Relaxed structures from a DFT study of CH2CHCCH2 adsorbed on Rh(111)

They can include metastable forms and reference structures, such as a clean host or a free molecule. Learned potentials proposed many of the starting structures, and made any amorphous part.

A slab (C4H5Rh64), relaxed in rev-vdW-DF2 with the first 32 atoms held:
73
Lattice="10.7803 0 0 -5.3901 9.336 0 0 0 22.5" pbc="T T F"
Rh 0 1.556 6
Rh 2.695 1.556 6
Rh 5.39 1.556 6
Rh 8.085 1.556 6
Rh -1.347 3.89 6
Rh 1.347 3.89 6
Rh 4.043 3.89 6
Rh 6.738 3.89 6
Rh -2.695 6.224 6
Rh 0 6.224 6
Rh 2.695 6.224 6
Rh 5.39 6.224 6
Rh -4.043 8.558 6
Rh -1.348 8.558 6
Rh 1.348 8.558 6
Rh 4.043 8.558 6
Rh 1.347 0.778 8.2
Rh 4.043 0.778 8.2
Rh 6.738 0.778 8.2
Rh 9.433 0.778 8.2
Rh 0 3.112 8.2
Rh 2.695 3.112 8.2
Rh 5.39 3.112 8.2
Rh 8.085 3.112 8.2
Rh -1.347 5.446 8.2
Rh 1.347 5.446 8.2
Rh 4.043 5.446 8.2
Rh 6.738 5.446 8.2
Rh -2.695 7.78 8.2
Rh 0 7.78 8.2
Rh 2.695 7.78 8.2
Rh 5.39 7.78 8.2
Rh 2.692 0.002 10.377
Rh 5.375 0.002 10.367
Rh 8.082 0 10.372
Rh -1.345 2.332 10.367
Rh 1.344 2.328 10.368
Rh 4.027 2.328 10.372
Rh 6.729 2.334 10.364
Rh -2.701 4.678 10.369
Rh -0.01 4.672 10.37
Rh 2.686 4.668 10.361
Rh 5.385 4.671 10.362
Rh -4.039 7.009 10.381
Rh -1.367 7.01 10.382
Rh 1.33 7.007 10.366
Rh 4.042 7.005 10.364
Rh -5.374 9.326 10.39
Rh -0.026 1.57 12.527
Rh 5.401 1.567 12.518
Rh 8.077 1.559 12.531
Rh -1.36 3.888 12.527
Rh 1.334 3.905 12.527
Rh 4.034 3.903 12.523
Rh 6.727 3.881 12.523
Rh -0.003 6.223 12.537
Rh 2.679 6.231 12.526
Rh 5.349 6.217 12.526
Rh 1.332 8.563 12.538
Rh 4.026 8.56 12.533
Rh 2.683 1.61 12.605
Rh -2.724 6.189 12.6
Rh -1.325 8.563 12.645
Rh -4.053 8.551 12.659
C -2.537 8.98 14.211
C 2.814 1.034 14.622
C -2.965 6.541 14.66
C -3.399 7.941 14.683
H 3.755 1.452 15.004
H -1.931 6.379 15.001
H 7.113 5.838 15.124
H 1.94 1.344 15.217
H -4.228 8.217 15.354

A slab (C4H5Rh64), relaxed in rev-vdW-DF2 with the first 32 atoms held:
73
Lattice="10.7803 0 0 -5.3901 9.336 0 0 0 22.5" pbc="T T F"
Rh 0 1.556 6
Rh 2.695 1.556 6
Rh 5.39 1.556 6
Rh 8.085 1.556 6
Rh -1.347 3.89 6
Rh 1.347 3.89 6
Rh 4.043 3.89 6
Rh 6.738 3.89 6
Rh -2.695 6.224 6
Rh 0 6.224 6
Rh 2.695 6.224 6
Rh 5.39 6.224 6
Rh -4.043 8.558 6
Rh -1.348 8.558 6
Rh 1.348 8.558 6
Rh 4.043 8.558 6
Rh 1.347 0.778 8.2
Rh 4.043 0.778 8.2
Rh 6.738 0.778 8.2
Rh 9.433 0.778 8.2
Rh 0 3.112 8.2
Rh 2.695 3.112 8.2
Rh 5.39 3.112 8.2
Rh 8.085 3.112 8.2
Rh -1.347 5.446 8.2
Rh 1.347 5.446 8.2
Rh 4.043 5.446 8.2
Rh 6.738 5.446 8.2
Rh -2.695 7.78 8.2
Rh 0 7.78 8.2
Rh 2.695 7.78 8.2
Rh 5.39 7.78 8.2
Rh -1.351 2.339 10.365
Rh 1.344 2.336 10.37
Rh 4.042 2.33 10.363
Rh 6.735 2.333 10.363
Rh -2.693 4.682 10.373
Rh -0.003 4.691 10.383
Rh 2.685 4.676 10.365
Rh 5.39 4.672 10.36
Rh -4.03 7 10.375
Rh -1.355 7.013 10.379
Rh 1.329 7.01 10.382
Rh 4.038 7.003 10.368
Rh -5.387 9.33 10.369
Rh -2.696 9.334 10.367
Rh -0.007 9.327 10.378
Rh 2.683 9.328 10.376
Rh -0.001 1.55 12.531
Rh 2.695 1.557 12.532
Rh 5.386 1.588 12.526
Rh 8.087 1.556 12.522
Rh -1.346 3.855 12.521
Rh 1.347 3.886 12.534
Rh 4.035 3.891 12.525
Rh 6.726 3.881 12.526
Rh 2.709 6.21 12.531
Rh 5.381 6.219 12.526
Rh -4.046 8.564 12.528
Rh 4.048 8.558 12.532
Rh -2.722 6.185 12.617
Rh -0.018 6.203 12.639
Rh -1.368 8.59 12.639
Rh 1.387 8.565 12.607
C -0.366 7.826 14.21
C 0.83 8.515 14.64
C -2.201 6.159 14.655
C -0.777 6.524 14.656
H 6.099 0.223 14.955
H -2.877 6.946 15.024
H -2.414 5.186 15.117
H -0.104 5.972 15.332
H 1.531 7.95 15.273

A slab (C4H5Rh64), relaxed in rev-vdW-DF2 with the first 32 atoms held:
73
Lattice="10.7803 0 0 -5.3901 9.336 0 0 0 22.5" pbc="T T F"
Rh 0 1.556 6
Rh 2.695 1.556 6
Rh 5.39 1.556 6
Rh 8.085 1.556 6
Rh -1.347 3.89 6
Rh 1.347 3.89 6
Rh 4.043 3.89 6
Rh 6.738 3.89 6
Rh -2.695 6.224 6
Rh 0 6.224 6
Rh 2.695 6.224 6
Rh 5.39 6.224 6
Rh -4.043 8.558 6
Rh -1.348 8.558 6
Rh 1.348 8.558 6
Rh 4.043 8.558 6
Rh 1.347 0.778 8.2
Rh 4.043 0.778 8.2
Rh 6.738 0.778 8.2
Rh 9.433 0.778 8.2
Rh 0 3.112 8.2
Rh 2.695 3.112 8.2
Rh 5.39 3.112 8.2
Rh 8.085 3.112 8.2
Rh -1.347 5.446 8.2
Rh 1.347 5.446 8.2
Rh 4.043 5.446 8.2
Rh 6.738 5.446 8.2
Rh -2.695 7.78 8.2
Rh 0 7.78 8.2
Rh 2.695 7.78 8.2
Rh 5.39 7.78 8.2
Rh 2.687 0.008 10.369
Rh 5.384 0.011 10.367
Rh 8.078 -0.001 10.37
Rh 1.346 2.341 10.363
Rh 6.726 2.344 10.367
Rh 9.423 2.336 10.36
Rh 4.038 2.362 10.393
Rh -0.005 4.671 10.366
Rh 2.698 4.677 10.378
Rh 5.385 4.674 10.377
Rh 8.067 4.666 10.369
Rh -1.357 7.005 10.363
Rh 1.348 7.001 10.369
Rh 4.035 6.988 10.385
Rh 6.728 6.996 10.37
Rh 5.38 9.328 10.365
Rh 5.381 1.548 12.525
Rh -0.008 1.551 12.527
Rh 2.682 1.56 12.533
Rh 8.081 1.553 12.528
Rh -1.347 3.89 12.524
Rh 1.312 3.877 12.523
Rh -2.689 6.238 12.517
Rh -0.029 6.235 12.525
Rh -4.055 8.559 12.535
Rh -1.358 8.566 12.532
Rh 1.329 8.569 12.527
Rh 4.031 8.572 12.534
Rh 6.774 3.866 12.613
Rh 2.638 6.236 12.603
Rh 5.396 6.254 12.636
Rh 4.019 3.905 12.663
C 5.147 5.008 14.209
C 6.333 4.285 14.624
C 3.814 4.793 14.68
C 2.83 5.879 14.664
H 7.164 4.896 15
H 3.221 6.851 15.001
H 1.87 5.633 15.133
H 6.166 3.377 15.226
H 3.631 3.936 15.35

A slab (C4H5Rh64), relaxed in rev-vdW-DF2 with the first 32 atoms held:
73
Lattice="10.7803 0 0 -5.3901 9.336 0 0 0 22.5" pbc="T T F"
Rh 0 1.556 6
Rh 2.695 1.556 6
Rh 5.39 1.556 6
Rh 8.085 1.556 6
Rh -1.347 3.89 6
Rh 1.347 3.89 6
Rh 4.043 3.89 6
Rh 6.738 3.89 6
Rh -2.695 6.224 6
Rh 0 6.224 6
Rh 2.695 6.224 6
Rh 5.39 6.224 6
Rh -4.043 8.558 6
Rh -1.348 8.558 6
Rh 1.348 8.558 6
Rh 4.043 8.558 6
Rh 1.347 0.778 8.2
Rh 4.043 0.778 8.2
Rh 6.738 0.778 8.2
Rh 9.433 0.778 8.2
Rh 0 3.112 8.2
Rh 2.695 3.112 8.2
Rh 5.39 3.112 8.2
Rh 8.085 3.112 8.2
Rh -1.347 5.446 8.2
Rh 1.347 5.446 8.2
Rh 4.043 5.446 8.2
Rh 6.738 5.446 8.2
Rh -2.695 7.78 8.2
Rh 0 7.78 8.2
Rh 2.695 7.78 8.2
Rh 5.39 7.78 8.2
Rh 2.682 0.004 10.361
Rh 5.385 0.003 10.359
Rh 8.082 0.014 10.371
Rh 10.768 0.008 10.362
Rh -1.352 2.341 10.38
Rh 1.33 2.334 10.37
Rh 4.037 2.331 10.37
Rh 6.751 2.326 10.391
Rh -2.682 4.654 10.392
Rh -0.009 4.668 10.361
Rh 2.675 4.653 10.378
Rh 5.394 4.656 10.364
Rh -1.356 7.004 10.358
Rh 1.339 7.005 10.361
Rh 4.039 7.008 10.362
Rh 6.733 6.998 10.363
Rh 2.679 1.55 12.535
Rh 5.371 1.556 12.534
Rh 4.031 3.89 12.529
Rh 6.709 3.899 12.532
Rh 2.697 6.221 12.522
Rh 5.38 6.215 12.525
Rh -2.72 6.25 12.528
Rh -0.005 6.264 12.514
Rh -4.047 8.548 12.534
Rh 1.314 8.545 12.521
Rh 4.037 8.509 12.515
Rh -1.363 8.569 12.523
Rh 0.013 1.506 12.622
Rh 1.359 3.905 12.556
Rh 8.052 1.525 12.655
Rh -1.36 3.967 12.658
C 9.577 1.838 14.202
C -0.163 4.112 14.509
C 8.653 0.847 14.634
C -1.276 3.219 14.649
H 0.855 3.65 14.563
H 3.577 9.124 14.68
H -0.215 5.08 15.014
H 8.66 3.518 15.284
H 7.887 1.094 15.383

A slab (C4H5Rh64), relaxed in rev-vdW-DF2 with the first 32 atoms held:
73
Lattice="10.7803 0 0 -5.3901 9.336 0 0 0 22.5" pbc="T T F"
Rh 0 1.556 6
Rh 2.695 1.556 6
Rh 5.39 1.556 6
Rh 8.085 1.556 6
Rh -1.347 3.89 6
Rh 1.347 3.89 6
Rh 4.043 3.89 6
Rh 6.738 3.89 6
Rh -2.695 6.224 6
Rh 0 6.224 6
Rh 2.695 6.224 6
Rh 5.39 6.224 6
Rh -4.043 8.558 6
Rh -1.348 8.558 6
Rh 1.348 8.558 6
Rh 4.043 8.558 6
Rh 1.347 0.778 8.2
Rh 4.043 0.778 8.2
Rh 6.738 0.778 8.2
Rh 9.433 0.778 8.2
Rh 0 3.112 8.2
Rh 2.695 3.112 8.2
Rh 5.39 3.112 8.2
Rh 8.085 3.112 8.2
Rh -1.347 5.446 8.2
Rh 1.347 5.446 8.2
Rh 4.043 5.446 8.2
Rh 6.738 5.446 8.2
Rh -2.695 7.78 8.2
Rh 0 7.78 8.2
Rh 2.695 7.78 8.2
Rh 5.39 7.78 8.2
Rh 2.701 0 10.368
Rh 5.39 0.005 10.385
Rh 10.77 0.003 10.364
Rh 1.346 2.334 10.357
Rh 4.04 2.325 10.365
Rh 6.726 2.324 10.372
Rh 9.412 2.336 10.36
Rh -0.013 4.686 10.365
Rh 2.687 4.674 10.368
Rh 5.384 4.665 10.363
Rh 8.073 4.675 10.369
Rh -4.046 7.008 10.36
Rh -1.35 7.028 10.394
Rh 1.337 7.013 10.37
Rh 4.034 7.004 10.358
Rh 2.671 9.328 10.384
Rh -0.025 1.57 12.524
Rh 2.63 1.592 12.509
Rh 8.091 1.571 12.519
Rh -1.361 3.893 12.529
Rh 1.325 3.895 12.526
Rh 4.03 3.901 12.53
Rh 6.719 3.886 12.536
Rh -2.711 6.225 12.531
Rh -0.013 6.203 12.521
Rh 2.708 6.2 12.523
Rh 5.389 6.221 12.525
Rh -4.075 8.555 12.524
Rh 4.06 8.561 12.523
Rh 5.344 1.596 12.631
Rh 1.416 8.517 12.694
Rh -1.389 8.561 12.677
C 5.01 0.404 14.213
C 0.912 9.201 14.647
C 3.738 0.02 14.697
H 2.904 0.741 14.715
H 0.366 7.095 14.837
C 1.192 7.813 14.75
H 7.019 0.587 15.054
H 2.127 7.496 15.218
H -1.727 8.581 15.472
